Relaxed surfaces of Na2Si2O5 (I-4c2)

Miller indices refer to the conventional cell with roughly a = 15.3 Å, c = 5.0 Å. A slab's termination, or an adsorbate's site, needn't be the most stable one. Unless it was free, the lattice is the bulk crystal's, which may come from another functional.

A (110) slab (8 Na, 20 O and 8 Si atoms), relaxed in r2SCAN:
36
Lattice="4.9176 0 0 2.4588 10.763 0 0 0 23.6978" pbc="T T F"
Na 5.105 2.716 7.468
Na 4.73 8.047 7.468
O 2.657 2.915 7.728
O 2.261 7.848 7.728
O 2.459 5.382 8.781
Si 2.793 3.821 9.035
Si 2.125 6.942 9.035
Na 2.539 0.947 9.248
Na 2.379 9.816 9.248
O 5.051 1.287 9.389
O 4.784 9.476 9.389
O 4.323 3.789 9.634
O 5.512 6.974 9.634
O 1.859 3.153 10.218
O 3.058 7.61 10.218
Si 5.236 2.599 10.293
Si 4.599 8.164 10.293
O 4.918 2.327 11.849
O 4.918 8.436 11.849
Si 4.599 2.599 13.405
Si 5.236 8.164 13.405
O 3.058 3.153 13.48
O 1.859 7.61 13.48
O 5.512 3.789 14.064
O 4.323 6.974 14.064
O 4.784 1.287 14.308
O 5.051 9.476 14.308
Na 2.379 0.947 14.45
Na 2.539 9.816 14.45
Si 2.125 3.821 14.662
Si 2.793 6.942 14.662
O 2.459 5.382 14.917
O 2.261 2.915 15.97
O 2.657 7.848 15.97
Na 4.73 2.716 16.23
Na 5.105 8.047 16.23

A (211) slab (24 Na, 60 O and 24 Si atoms), relaxed in r2SCAN with the first 38 atoms held:
108
Lattice="11.0403 0 0 -1.6428 12.9443 0 0 0 27.4101" pbc="T T F"
O 2.913 2.631 11.752
O 3.777 10.793 11.946
Na 9.419 5.19 12.033
Na 3.786 7.443 12.013
O -0.674 9.824 12.028
O 7.774 10.131 12.034
Si 4.226 1.942 12.352
O 8.607 2.84 12.52
Na 1.454 10.071 12.65
Na 8.897 8.028 12.888
O 5.171 3.135 12.96
O 3.96 5.525 13.139
O 3.887 0.764 13.4
O -0.175 3.764 13.447
Si 4.208 10.394 13.476
Na 2.027 4.066 13.647
Si 7.38 10.469 13.588
O 5.794 10.197 13.688
O 7.811 12.036 13.805
Si 9.553 2.945 13.854
Si 4.884 4.455 13.887
O 3.364 9.099 13.888
O 8.723 6.253 14.228
Na -0.906 11.108 14.203
O 6.342 5.038 14.253
O 3.814 11.701 14.383
O 9.892 1.527 14.541
O 8.224 9.593 14.627
Si 2.455 12.601 14.552
O 1.222 11.589 14.669
Si 7.799 5.152 14.931
O 8.644 3.748 14.957
Na 3.264 7.147 14.962
Si 9.681 0.038 15.123
O 4.039 3.894 15.175
Na -0.384 5.225 15.382
O 1.818 5.295 15.738
O 4.325 0.512 15.932
Na 3.019 9.135 7.837
O 4.635 7.771 7.911
Na -0.259 12.799 8.139
O 8.446 12.467 8.481
O 5.957 1.312 8.729
Na 4.396 5.62 8.655
O 9.778 7.416 8.684
Na 7.153 10.696 8.803
O 3.43 0.3 8.879
Na 9.615 5.248 8.854
O 7.093 8.154 8.89
Si 5.478 8.047 9.243
Si 4.883 0.286 9.424
O 4.827 3.67 9.463
Na 2.64 2.303 9.578
Si 8.574 7.921 9.609
O 3.919 11.796 9.598
O 0.632 1.304 9.699
Si 10.438 0.295 9.825
Si 5.84 2.541 9.811
O 5.118 9.594 9.846
Na 0.224 8.887 9.856
O 8.977 9.563 9.855
O 2.436 9.539 10.036
O 7.262 3.04 10.358
O 9.808 3.728 10.381
O 5.136 6.962 10.361
Si 3.769 10.359 10.368
O 9.15 1.094 10.549
O 5.097 1.349 10.948
Si 8.783 2.63 10.886
O 8.43 6.986 10.924
O 9.24 12.039 10.937
Si 9.148 10.459 11.218
Na 6.426 5.5 11.266
Na 0.642 2.527 11.551
Na 8.619 7.856 15.901
Na 2.743 10.091 15.93
O 8.264 0.015 15.958
O 9.22 12.366 15.985
Si 3.146 4.649 16.341
O 7.501 5.51 16.52
Na 0.254 12.241 16.644
Na 7.684 10.647 16.801
O 3.49 8.372 16.949
O 4.024 5.778 17.104
O 9.883 6.214 17.362
Si 3.076 12.87 17.444
Si 7.866 0.094 17.544
O 2.858 3.462 17.472
O 7.236 8.643 17.509
O 2.245 11.552 17.741
O 4.646 12.674 17.65
Si 8.515 5.58 17.812
O 1.596 1.107 17.949
O 7.917 1.73 17.934
Si 2.877 1.941 17.888
Si 3.665 7.169 17.971
O 4.264 1.291 18.326
Na 0.818 5.941 18.316
Si 6.62 7.533 18.362
O 7.172 12.162 18.423
O 8.681 4.139 18.542
Na 10.785 0.17 18.772
Si 8.941 2.601 18.76
O 5.131 7.374 18.82
Na 2.611 9.567 18.828
O 7.609 6.409 18.924
O 2.497 7.097 19.028
O 10.089 2.102 19.628

A (211) slab (40 Na, 100 O and 40 Si atoms), relaxed in r2SCAN with the first 38 atoms held:
180
Lattice="11.0403 0 0 -1.6428 12.9443 0 0 0 35.3825" pbc="T T F"
O 1.818 5.295 15.738
O 4.325 0.512 15.932
Na 8.324 7.853 16.019
Na 2.691 10.107 15.999
O 9.271 12.487 16.014
O 6.679 12.795 16.02
Si 3.13 4.605 16.338
O 7.512 5.504 16.506
Na 0.359 12.734 16.636
O 4.076 5.798 16.946
Na 7.801 10.691 16.874
O 2.865 8.189 17.126
O 2.791 3.428 17.386
O 9.77 6.427 17.433
Si 4.756 0.113 17.462
Si 7.927 0.188 17.574
Na 0.932 6.729 17.633
O 4.699 12.861 17.675
O 8.359 1.755 17.791
Si 8.458 5.609 17.84
Si 3.789 7.118 17.874
O 2.269 11.763 17.874
Na 10.682 0.827 18.189
O 5.246 7.701 18.239
O 7.628 8.916 18.215
O 4.361 1.42 18.369
Si 3.002 2.32 18.539
O 8.797 4.19 18.527
O 7.129 12.256 18.613
O 1.769 1.308 18.655
O 7.549 6.411 18.943
Si 6.704 7.816 18.917
Na 2.169 9.81 18.948
Si 8.585 2.701 19.109
O 2.944 6.557 19.161
Na 9.561 7.889 19.369
O 0.722 7.958 19.725
O 3.229 3.176 19.918
Na 3.906 8.349 8.164
O 8.612 12.845 8.174
Na 1.496 0.071 8.344
O -0.742 8.093 8.555
O 5.567 1.545 8.788
Na 7.358 11.048 8.889
O 5.447 7.256 9.136
Na 0.78 9.682 9.108
Na -0.691 5.919 9.2
O 7.722 8.671 9.412
O 1.76 12.879 9.532
Si 10.226 0.63 9.587
O 2.922 9.754 9.551
Si 4.909 0.336 9.692
O 4.407 3.819 9.821
Si 9.34 8.466 9.776
O 8.939 1.635 9.861
Si 5.541 2.753 9.928
O 4.299 12.056 9.885
O 0.546 1.386 9.974
Na 2.395 2.557 10.053
Si 6.253 8.252 10.094
O 5.528 9.773 10.129
O -1.237 10.045 10.201
Na 7.494 5.752 10.278
O 6.983 3.29 10.397
O 9.33 4.331 10.381
Si 4.072 10.481 10.366
Si 8.602 2.957 10.722
O 8.33 12.285 10.673
Na 4.509 5.85 10.806
O 9.463 7.346 10.929
O 5.004 1.489 11.057
Si 9.253 11.119 11.338
O 6.417 7.526 11.515
Na 1.523 11.721 11.812
O 3.695 10.624 11.968
Na 0.726 1.077 12.222
O 8.228 10.163 12.21
O -0.6 11.714 12.196
O 2.675 2.353 12.268
O 8.725 2.59 12.327
Na 9.869 5.547 12.26
Si 4.168 1.916 12.498
Na 8.304 7.929 12.745
O 5.154 3.088 13.032
O 3.907 5.54 13.085
O 4.237 0.498 13.274
Na 5.317 7.432 13.398
O 5.899 10.227 13.378
Si 4.282 10.292 13.48
O -0.327 3.88 13.563
Na 1.895 4.057 13.588
Si 7.464 10.53 13.612
Si 9.441 2.943 13.755
O 7.787 12.11 13.811
Si 4.802 4.465 13.852
O 3.708 8.944 14.064
O 8.649 6.263 14.246
O 6.204 5.203 14.254
Na -0.798 11.082 14.334
O 9.885 1.573 14.537
O 3.907 11.556 14.468
Si 2.578 12.507 14.603
O 1.296 11.588 14.742
O 8.347 3.669 14.753
O 8.115 9.651 14.772
Si 7.701 5.157 14.903
Na 2.862 7.138 14.889
Si 9.682 0.078 15.135
O 4.006 3.895 15.159
Na -0.429 5.145 15.489
O 7.19 2.545 19.943
O 9.814 2.208 19.994
Na 7.362 10.517 20.004
Na 1.459 12.74 19.972
Si 2.07 7.308 20.326
O 6.446 8.187 20.501
Na 0.897 2.404 20.619
Na 8.359 0.402 20.772
O 3.053 8.542 20.781
O 1.876 10.917 21.166
Si 3.635 2.758 21.443
O 8.725 9.077 21.436
Si 6.78 2.858 21.498
O 1.832 6.259 21.559
O 5.212 2.502 21.655
O 7.041 4.454 21.706
O 2.805 1.438 21.791
Si 7.406 8.265 21.83
Si 2.81 9.797 21.803
Na 9.507 3.635 21.931
Na -0.12 9.08 21.881
O 6.674 11.562 22.108
O 4.269 10.392 22.172
O 3.221 4.056 22.386
O 7.713 2 22.464
O 0.62 4.007 22.471
O 7.75 6.827 22.464
Si 1.878 4.978 22.552
Si 5.729 10.516 22.847
Si 7.385 5.354 23.04
O 6.511 9.074 22.975
Na 2.02 12.571 22.951
O 2.061 9.118 23.075
Na 8.697 10.316 23.559
Na 7.924 0.242 23.738
Na 2.112 2.092 23.816
O 8.58 4.662 23.828
O 6.018 5.443 23.932
O 2.037 5.614 24.151
O -0.278 9.776 24.152
Si 1.254 9.529 24.446
O 5.413 11.044 24.386
Na -0.356 4.281 24.521
Na 7.203 2.966 24.754
O 2.899 0.411 24.892
O 2.013 10.827 25.065
O 6.421 0.998 25.262
O -0.319 6.275 25.431
O 1.577 8.236 25.409
O 4.185 4.502 25.533
Si 5.639 5.261 25.523
Si 1.162 6.7 25.484
O 7.794 11.04 25.544
O 1.72 3.36 25.602
Si 2.598 4.666 25.555
Si 6.266 10.834 25.792
Si 1.474 12.151 25.914
Na 8.687 5.782 26.049
O 5.35 6.825 26.057
Si 4.352 12.831 26.233
O 6.768 4.532 26.313
Si 6.422 7.96 26.322
O 5.744 9.389 26.38
Na -1.245 10.378 26.373
O 2.133 5.896 26.53
O 7.926 7.787 26.521
Na 1.766 1.383 26.756
O 5.512 11.896 26.814
O 2.916 12.522 26.78
O 0.281 11.951 26.923

A (100) slab (16 Na, 40 O and 16 Si atoms), relaxed in r2SCAN:
72
Lattice="4.9176 0 0 0 15.2212 0 0 0 32.3964" pbc="T T F"
Na 2.118 1.199 7.468
Na 4.577 14.022 7.468
O 4.584 1.145 7.803
O 2.125 14.076 7.803
Si 4.458 0.872 9.374
Si 1.999 14.35 9.374
O 2.917 0.445 9.753
O 0.458 14.776 9.753
O 4.858 2.153 10.272
O 2.4 13.068 10.272
O 0.238 4.644 11.221
Na 2.673 4.965 11.169
Na 0.214 10.256 11.169
O 2.696 10.577 11.221
Si 0.352 3.081 11.528
Si 2.811 12.14 11.528
O 1.881 2.669 11.974
O 4.34 12.552 11.974
O 4.346 2.743 12.846
O 1.887 12.478 12.846
Si 2.8 3.071 13.274
Si 0.342 12.15 13.274
O 2.608 4.641 13.535
O 0.149 10.58 13.535
Na 0.121 4.995 13.664
Na 2.58 10.226 13.664
O 2.517 2.18 14.587
O 0.058 13.041 14.587
Na 2.455 6.304 15.021
Na 4.914 8.918 15.021
O 0.697 0.423 15.112
O 3.155 14.798 15.112
O 4.862 6.456 15.344
O 2.403 8.765 15.344
Si 2.227 0.874 15.487
Si 4.685 14.347 15.487
Si 4.685 6.737 16.909
Si 2.227 8.485 16.909
O 2.403 1.155 17.052
O 4.862 14.067 17.052
O 3.155 7.188 17.285
O 0.697 8.033 17.285
Na 4.914 1.307 17.376
Na 2.455 13.914 17.376
O 0.058 5.431 17.81
O 2.517 9.79 17.81
Na 2.58 2.616 18.733
Na 0.121 12.605 18.733
O 0.149 2.969 18.861
O 2.608 12.252 18.861
Si 0.342 4.539 19.122
Si 2.8 10.682 19.122
O 1.887 4.868 19.55
O 4.346 10.353 19.55
O 4.34 4.941 20.423
O 1.881 10.28 20.423
Si 2.811 4.529 20.868
Si 0.352 10.692 20.868
Na 0.214 2.645 21.227
O 2.696 2.966 21.175
O 0.238 12.255 21.175
Na 2.673 12.576 21.227
O 2.4 5.458 22.125
O 4.858 9.764 22.125
O 0.458 7.166 22.643
O 2.917 8.056 22.643
Si 1.999 6.739 23.022
Si 4.458 8.482 23.022
O 2.125 6.466 24.594
O 4.584 8.755 24.594
Na 4.577 6.412 24.929
Na 2.118 8.81 24.929

A (211) slab (24 Na, 60 O and 24 Si atoms), relaxed in r2SCAN with the first 45 atoms held:
108
Lattice="11.0403 0 0 -1.6428 12.9443 0 0 0 28.4528" pbc="T T F"
O 2.944 6.557 11.609
Na 9.561 7.889 11.817
O 0.722 7.958 12.173
O 9.818 2.206 12.448
O 3.229 3.176 12.366
Na 1.596 12.77 12.433
O 7.227 2.514 12.454
Na 7.229 10.516 12.454
Si 2.035 7.268 12.773
O 6.417 8.167 12.94
Na 0.906 2.453 13.07
Na 8.349 0.41 13.308
O 2.981 8.461 13.38
O 1.769 10.852 13.56
O 1.696 6.091 13.821
Si 3.661 2.777 13.896
O 8.675 9.09 13.867
Si 6.832 2.852 14.008
O 5.246 2.58 14.109
Na -0.164 9.393 14.067
O 7.263 4.418 14.225
O 2.817 1.482 14.308
Si 7.362 8.272 14.275
Si 2.693 9.781 14.308
Na 9.586 3.491 14.623
O 6.533 11.58 14.649
O 4.151 10.365 14.673
O 3.266 4.083 14.803
O 7.676 1.975 15.047
Si 1.907 4.984 14.973
O 7.701 6.853 14.961
O 0.674 3.971 15.089
O 6.453 9.075 15.377
Si 5.609 10.479 15.352
Na 1.074 12.473 15.382
Si 7.49 5.365 15.543
O 1.849 9.22 15.595
Na 8.466 10.552 15.803
O -0.373 10.621 16.159
Na 7.776 0.235 16.44
Na 2.144 2.489 16.42
O 8.723 4.87 16.434
O 6.131 5.177 16.44
O 2.134 5.839 16.352
Si 0.94 9.932 16.759
Na 2.319 7.259 7.554
O 1.672 5.334 8.551
O 6.459 0.068 9.224
Si 2.91 4.777 9.29
Na 6.602 10.135 9.342
O 4.134 5.793 9.471
O 2.74 8.119 9.489
O 3.101 3.296 9.737
O 9.59 6.446 10.088
Na 0.716 6.879 10.122
Si 7.738 0.109 10.283
O 8.431 1.599 10.283
Si 3.724 7.206 10.323
O 7.276 11.997 10.29
Si 5.356 0.002 10.521
Na 10.802 0.753 10.61
Si 8.443 5.592 10.639
O 5.14 7.912 10.643
O 2.698 11.773 10.571
O 7.624 8.809 10.717
O 4.581 1.435 10.803
O 8.639 4.06 10.822
Si 3.164 2.224 11.027
O 1.872 1.317 11.093
O 7.105 6.221 11.204
Si 6.591 7.82 11.377
Na 2.126 9.867 11.377
Si 8.56 2.598 11.574
O 5.054 12.865 11.568
O 5.314 10.853 16.909
Na -0.223 5.071 17.097
O 2.397 0.524 17.342
Na 7.447 3.155 17.372
O 1.908 11.104 17.354
O 7.637 11.678 17.737
Si 2.515 5.449 17.911
O 0.606 8.786 17.864
Si 5.686 5.507 17.979
O 6.776 1.296 18.139
O 4.119 5.175 18.089
Na -1.226 12.154 18.091
O 5.867 7.164 18.152
Si 6.269 11.057 18.23
O 1.672 4.17 18.324
Si 1.499 12.434 18.326
O -0.447 6.461 18.804
O 2.157 6.775 18.775
O 2.954 12.915 18.887
O 6.609 4.702 18.977
Si 0.688 7.591 19.013
O 6.471 9.595 18.967
Si 6.126 0.365 19.252
Si 6.56 8.06 19.265
O 5.401 11.863 19.342
Na 8.567 5.896 19.406
O 0.514 11.956 19.488
Na 5.715 2.984 20.013
Na 0.921 5.223 20.221
O 7.333 7.491 20.451
O 0.753 8.105 20.51
Na 0.854 10.207 20.608
O 6.213 0.951 20.746
Na 5.713 12.274 21.53
